Relaxed structures from a DFT study of Lu in place of Ga at the 180° domain wall on (21-30) in wurtzite GaN

They can include metastable forms and reference structures, such as a clean host or a free molecule. Learned potentials proposed many of the starting structures, and made any amorphous part.

The defect with the wall at one place (Ga107LuN108), relaxed in r2SCAN+rVV10:
216
Lattice="10.3488 0 0 0 8.4054 0 -0.0001 2.9988 28.1843" pbc="T T T"
N 2.784 0.243 0.392
N 7.958 0.243 0.391
Ga 4.759 0.26 0.399
Ga 9.933 0.26 0.398
N 0.196 2.029 0.74
Ga 2.172 2.011 0.744
N 5.37 2.03 0.742
Ga 7.346 2.011 0.743
N 2.779 5.657 1.439
N 7.952 5.657 1.438
Ga 9.932 5.662 1.447
Ga 4.758 5.661 1.451
Ga 2.149 7.442 1.745
Ga 7.323 7.441 1.745
N 0.211 7.45 1.755
N 5.385 7.45 1.758
Ga 4.734 2.649 2.446
Ga 9.909 2.649 2.443
N 2.793 2.651 2.452
N 7.967 2.651 2.452
N 0.207 4.44 2.791
Ga 2.15 4.447 2.788
N 5.381 4.441 2.799
Ga 7.323 4.446 2.788
N 2.788 8.051 3.484
Ga 4.734 8.054 3.491
N 7.962 8.051 3.484
Ga 9.908 8.054 3.487
N 0.201 1.445 3.827
Ga 2.149 1.442 3.833
N 5.375 1.446 3.833
Ga 7.323 1.442 3.833
N 2.788 5.047 4.523
Ga 4.734 5.047 4.529
N 7.961 5.047 4.523
Ga 9.908 5.048 4.518
N 0.201 6.846 4.863
Ga 2.15 6.848 4.866
N 5.375 6.848 4.87
Ga 7.325 6.848 4.867
N 2.788 2.045 5.563
Ga 4.736 2.044 5.564
N 7.962 2.045 5.563
Ga 9.91 2.043 5.556
N 0.202 3.843 5.888
Ga 2.15 3.846 5.903
N 5.374 3.845 5.908
Ga 7.321 3.846 5.904
N 2.787 7.449 6.6
Ga 4.735 7.449 6.602
N 7.961 7.448 6.601
Ga 9.91 7.448 6.595
N 0.201 0.841 6.937
Ga 2.149 0.843 6.947
Ga 7.323 0.843 6.947
N 5.374 0.843 6.95
N 2.789 4.447 7.633
Ga 4.736 4.446 7.638
N 7.959 4.447 7.635
Ga 9.907 4.447 7.61
N 0.2 6.239 7.972
Ga 2.149 6.245 7.983
N 5.373 6.247 7.987
Ga 7.321 6.246 7.985
N 2.785 1.445 8.682
Ga 4.734 1.444 8.683
N 7.962 1.443 8.68
Ga 9.912 1.441 8.667
N 0.199 3.25 8.977
Ga 2.146 3.248 9.015
N 5.375 3.245 9.023
Ga 7.322 3.245 9.019
N 2.787 6.844 9.716
Ga 4.735 6.846 9.72
N 7.959 6.843 9.718
Ga 9.907 6.833 9.701
N 0.199 8.621 10.032
Ga 2.146 8.642 10.062
N 5.374 8.647 10.067
Ga 7.321 8.645 10.062
Ga 9.91 3.849 10.7
N 2.796 3.861 10.741
N 7.956 3.844 10.757
Ga 4.735 3.855 10.751
N 0.192 5.649 11.11
Ga 7.325 5.647 11.11
Ga 2.145 5.651 11.108
N 5.378 5.651 11.111
N 2.795 9.232 11.798
Ga 4.736 9.239 11.804
Ga 9.908 9.235 11.751
N 7.953 9.25 11.799
N 0.259 2.596 11.962
Ga 2.177 2.634 12.099
N 5.332 2.647 12.145
Ga 7.276 2.642 12.131
N 7.956 6.244 12.85
N 2.792 6.261 12.833
Ga 4.733 6.261 12.838
Ga 9.91 6.302 12.839
Ga 7.322 8.047 13.19
N 0.189 8.098 13.191
Ga 2.138 8.054 13.192
N 5.377 8.054 13.201
N 2.734 3.25 13.887
Ga 4.712 3.246 13.896
N 7.816 3.244 13.884
Lu 9.957 3.245 13.888
N 5.338 5.055 14.238
Ga 7.277 5.055 14.246
Ga 2.177 5.094 14.255
N 0.262 5.232 14.273
N 2.796 8.624 14.936
Ga 4.729 8.641 14.947
N 7.961 8.64 14.934
Ga 9.906 8.614 14.979
Ga 7.288 2.014 15.248
Ga 2.198 2.008 15.289
N 5.309 2.034 15.27
N 0.239 1.922 15.401
N 7.949 5.649 15.956
N 2.793 5.671 15.977
Ga 4.759 5.688 15.965
Ga 9.931 5.699 15.992
Ga 2.159 7.434 16.316
Ga 7.345 7.426 16.305
N 5.375 7.454 16.313
N 0.185 7.446 16.36
N 7.397 2.628 17.091
N 2.271 2.653 17.123
Ga 5.42 2.658 17.111
Ga 0.295 2.636 17.17
Ga 8.018 4.396 17.444
Ga 2.864 4.424 17.462
N 4.839 4.438 17.45
N 9.998 4.414 17.453
N 7.423 8.05 18.145
Ga 0.266 8.07 18.185
N 2.246 8.062 18.155
Ga 5.443 8.06 18.16
Ga 2.883 9.841 18.476
N 4.818 9.847 18.478
Ga 8.044 9.839 18.457
N 9.981 9.848 18.516
Ga 0.286 5.047 19.159
Ga 5.468 5.05 19.158
N 7.409 5.045 19.158
N 2.229 5.055 19.167
Ga 2.874 6.85 19.505
N 4.818 6.841 19.511
Ga 8.05 6.843 19.5
N 9.992 6.837 19.521
N 7.41 10.449 20.198
Ga 0.288 10.454 20.233
N 2.236 10.453 20.209
Ga 5.465 10.454 20.209
Ga 2.874 3.846 20.549
N 4.822 3.848 20.544
Ga 8.05 3.842 20.545
N 9.997 3.849 20.552
N 2.235 7.448 21.242
Ga 5.463 7.447 21.243
N 7.409 7.444 21.236
Ga 0.288 7.445 21.251
Ga 2.873 9.248 21.588
N 4.822 9.247 21.586
Ga 8.046 9.246 21.582
N 9.995 9.243 21.599
Ga 0.286 4.447 22.282
N 2.235 4.448 22.278
Ga 5.46 4.445 22.276
N 7.408 4.446 22.274
Ga 2.874 6.247 22.624
N 4.822 6.245 22.623
Ga 8.047 6.245 22.622
N 9.995 6.244 22.629
Ga 0.284 9.847 23.328
N 2.234 9.849 23.321
Ga 5.459 9.848 23.32
N 7.408 9.848 23.316
Ga 2.875 3.244 23.657
N 4.822 3.245 23.659
Ga 8.049 3.243 23.654
N 9.996 3.244 23.662
Ga 0.286 6.848 24.356
N 2.234 6.845 24.355
Ga 5.46 6.848 24.352
N 7.408 6.844 24.353
Ga 2.875 8.642 24.697
N 4.821 8.645 24.701
Ga 8.049 8.642 24.694
N 9.995 8.644 24.706
Ga 0.285 3.845 25.397
Ga 5.46 3.844 25.395
N 7.402 3.85 25.385
N 2.228 3.851 25.387
Ga 2.875 5.642 25.741
N 4.816 5.64 25.733
Ga 8.049 5.641 25.739
N 9.99 5.639 25.735
N 2.224 9.246 26.429
N 7.398 9.246 26.427
Ga 0.285 9.255 26.442
Ga 5.46 9.255 26.439
Ga 2.851 11.035 26.735
N 4.83 11.04 26.745
Ga 8.025 11.035 26.733
N 10.004 11.039 26.745
Ga 0.263 6.279 27.442
N 2.239 6.261 27.444
Ga 5.437 6.279 27.442
N 7.412 6.26 27.443
Ga 2.85 8.031 27.787
N 4.825 8.047 27.794
Ga 8.023 8.031 27.785
N 9.998 8.047 27.793

The defect with the wall at one place (Ga107LuN108), relaxed in r2SCAN+rVV10:
216
Lattice="10.3488 0 0 0 8.4054 0 -0.0001 2.9988 28.1843" pbc="T T T"
N 2.784 0.244 0.391
N 7.957 0.244 0.392
Ga 4.759 0.26 0.399
Ga 9.932 0.26 0.398
N 0.196 2.03 0.74
Ga 2.171 2.012 0.743
N 5.37 2.03 0.741
Ga 7.345 2.012 0.743
N 2.779 5.658 1.439
N 7.952 5.657 1.439
Ga 9.932 5.662 1.448
Ga 4.758 5.662 1.451
Ga 2.149 7.442 1.745
Ga 7.323 7.442 1.746
N 0.211 7.45 1.756
N 5.385 7.451 1.758
Ga 4.734 2.649 2.446
Ga 9.909 2.649 2.442
N 2.793 2.651 2.451
N 7.967 2.651 2.452
N 0.207 4.441 2.792
Ga 2.15 4.447 2.788
N 5.381 4.441 2.799
Ga 7.323 4.447 2.789
N 2.788 8.052 3.484
Ga 4.735 8.055 3.491
N 7.962 8.052 3.484
Ga 9.909 8.055 3.488
N 0.202 1.446 3.827
Ga 2.15 1.443 3.833
N 5.376 1.447 3.833
Ga 7.323 1.443 3.833
N 2.789 5.048 4.523
Ga 4.735 5.048 4.529
N 7.962 5.048 4.524
Ga 9.909 5.049 4.519
N 0.201 6.848 4.864
Ga 2.151 6.849 4.866
N 5.376 6.848 4.87
Ga 7.325 6.849 4.867
N 2.789 2.046 5.563
Ga 4.737 2.045 5.564
N 7.963 2.046 5.563
Ga 9.911 2.045 5.556
N 0.203 3.844 5.889
Ga 2.151 3.847 5.903
N 5.375 3.845 5.909
Ga 7.322 3.846 5.906
N 2.788 7.45 6.601
Ga 4.737 7.449 6.603
N 7.962 7.449 6.602
Ga 9.911 7.449 6.596
N 0.202 0.843 6.937
Ga 2.15 0.844 6.946
N 5.375 0.845 6.95
Ga 7.324 0.844 6.947
N 2.791 4.448 7.634
Ga 4.737 4.447 7.639
N 7.96 4.448 7.637
Ga 9.908 4.449 7.611
N 0.202 6.24 7.973
Ga 2.151 6.246 7.983
N 5.374 6.247 7.988
Ga 7.322 6.247 7.986
N 2.787 1.447 8.681
Ga 4.736 1.446 8.682
N 7.964 1.445 8.68
Ga 9.914 1.443 8.667
Ga 2.148 3.25 9.016
N 5.377 3.246 9.024
Ga 7.324 3.246 9.022
N 0.2 3.252 8.979
N 2.789 6.845 9.716
Ga 4.738 6.847 9.721
N 7.961 6.845 9.72
Ga 9.909 6.834 9.703
N 0.201 8.623 10.031
Ga 2.149 8.643 10.06
N 5.377 8.648 10.065
Ga 7.323 8.647 10.062
N 2.798 3.862 10.742
Ga 9.912 3.853 10.702
N 7.957 3.846 10.76
Ga 4.737 3.857 10.752
Ga 7.328 5.65 11.112
N 0.194 5.652 11.112
Ga 2.147 5.652 11.108
N 5.38 5.652 11.113
Ga 9.91 9.237 11.748
N 2.798 9.233 11.794
Ga 4.738 9.239 11.8
N 7.956 9.253 11.797
N 0.261 2.599 11.964
Ga 2.182 2.634 12.103
N 5.335 2.646 12.144
Ga 7.282 2.644 12.139
N 2.794 6.262 12.835
Ga 4.737 6.258 12.843
Ga 9.914 6.301 12.846
N 7.959 6.249 12.853
N 0.193 8.102 13.19
Ga 2.143 8.059 13.19
N 5.382 8.056 13.196
Ga 7.327 8.056 13.192
N 2.731 3.24 13.891
Ga 4.716 3.245 13.891
N 7.82 3.24 13.891
Lu 9.966 3.235 13.893
Ga 2.178 5.09 14.246
N 5.333 5.056 14.244
Ga 7.279 5.054 14.237
N 0.256 5.228 14.278
N 2.799 8.628 14.931
Ga 4.736 8.633 14.939
N 7.965 8.651 14.933
Ga 9.914 8.609 14.977
Ga 2.182 2.01 15.33
N 5.341 2.034 15.287
Ga 7.282 2.031 15.3
N 0.27 1.92 15.445
N 2.804 5.649 15.999
N 7.965 5.637 15.973
Ga 4.736 5.656 16.002
Ga 9.907 5.67 16.023
N 0.182 7.432 16.35
Ga 2.16 7.434 16.301
N 5.369 7.439 16.301
Ga 7.344 7.431 16.29
N 7.954 2.645 17.002
N 2.801 2.668 17.02
Ga 4.763 2.679 17.01
Ga 9.941 2.648 17.062
Ga 2.169 4.43 17.348
Ga 7.352 4.423 17.343
N 0.19 4.435 17.361
N 5.38 4.447 17.35
N 7.411 8.037 18.135
N 2.239 8.054 18.143
Ga 5.437 8.059 18.143
Ga 0.263 8.073 18.169
Ga 2.856 9.818 18.501
N 4.833 9.83 18.493
Ga 8.009 9.807 18.502
N 9.979 9.824 18.544
N 7.422 5.049 19.184
Ga 0.264 5.058 19.205
N 2.241 5.056 19.187
Ga 5.442 5.057 19.195
Ga 2.872 6.841 19.495
N 4.811 6.846 19.504
Ga 8.048 6.836 19.495
N 9.986 6.845 19.517
Ga 0.286 10.452 20.225
N 2.228 10.455 20.209
Ga 5.458 10.451 20.202
N 7.397 10.453 20.21
Ga 2.871 3.847 20.54
N 4.814 3.84 20.546
Ga 8.046 3.843 20.541
N 9.988 3.841 20.557
N 2.233 7.449 21.235
N 7.407 7.447 21.233
Ga 0.286 7.45 21.249
Ga 5.46 7.451 21.239
Ga 2.871 9.245 21.59
N 4.818 9.248 21.587
Ga 8.045 9.244 21.59
N 9.993 9.246 21.602
Ga 0.285 4.446 22.286
N 2.232 4.445 22.276
Ga 5.459 4.444 22.279
N 7.406 4.444 22.275
Ga 2.87 6.246 22.618
N 4.819 6.245 22.618
Ga 8.043 6.245 22.618
N 9.992 6.244 22.625
Ga 0.282 9.847 23.329
N 2.232 9.85 23.32
Ga 5.456 9.848 23.32
N 7.405 9.849 23.319
Ga 2.872 3.245 23.656
N 4.819 3.244 23.659
Ga 8.046 3.244 23.656
N 9.993 3.244 23.664
Ga 5.458 6.847 24.349
Ga 0.284 6.848 24.354
N 2.232 6.844 24.351
N 7.406 6.844 24.351
Ga 2.873 8.641 24.696
N 4.819 8.644 24.701
Ga 8.047 8.641 24.696
N 9.993 8.643 24.707
Ga 0.284 3.845 25.398
Ga 5.458 3.844 25.395
N 2.226 3.851 25.387
N 7.4 3.85 25.386
Ga 2.873 5.642 25.738
N 4.814 5.64 25.731
Ga 8.047 5.642 25.738
N 9.988 5.64 25.734
N 2.223 9.246 26.428
N 7.396 9.246 26.428
Ga 0.284 9.254 26.442
Ga 5.458 9.254 26.439
Ga 2.85 11.035 26.734
N 4.829 11.04 26.745
Ga 8.024 11.035 26.734
N 10.003 11.039 26.746
Ga 0.262 6.279 27.441
N 2.238 6.262 27.443
Ga 5.436 6.279 27.441
N 7.412 6.261 27.443
Ga 2.849 8.031 27.786
N 4.824 8.047 27.794
Ga 8.022 8.031 27.786
N 9.997 8.047 27.793
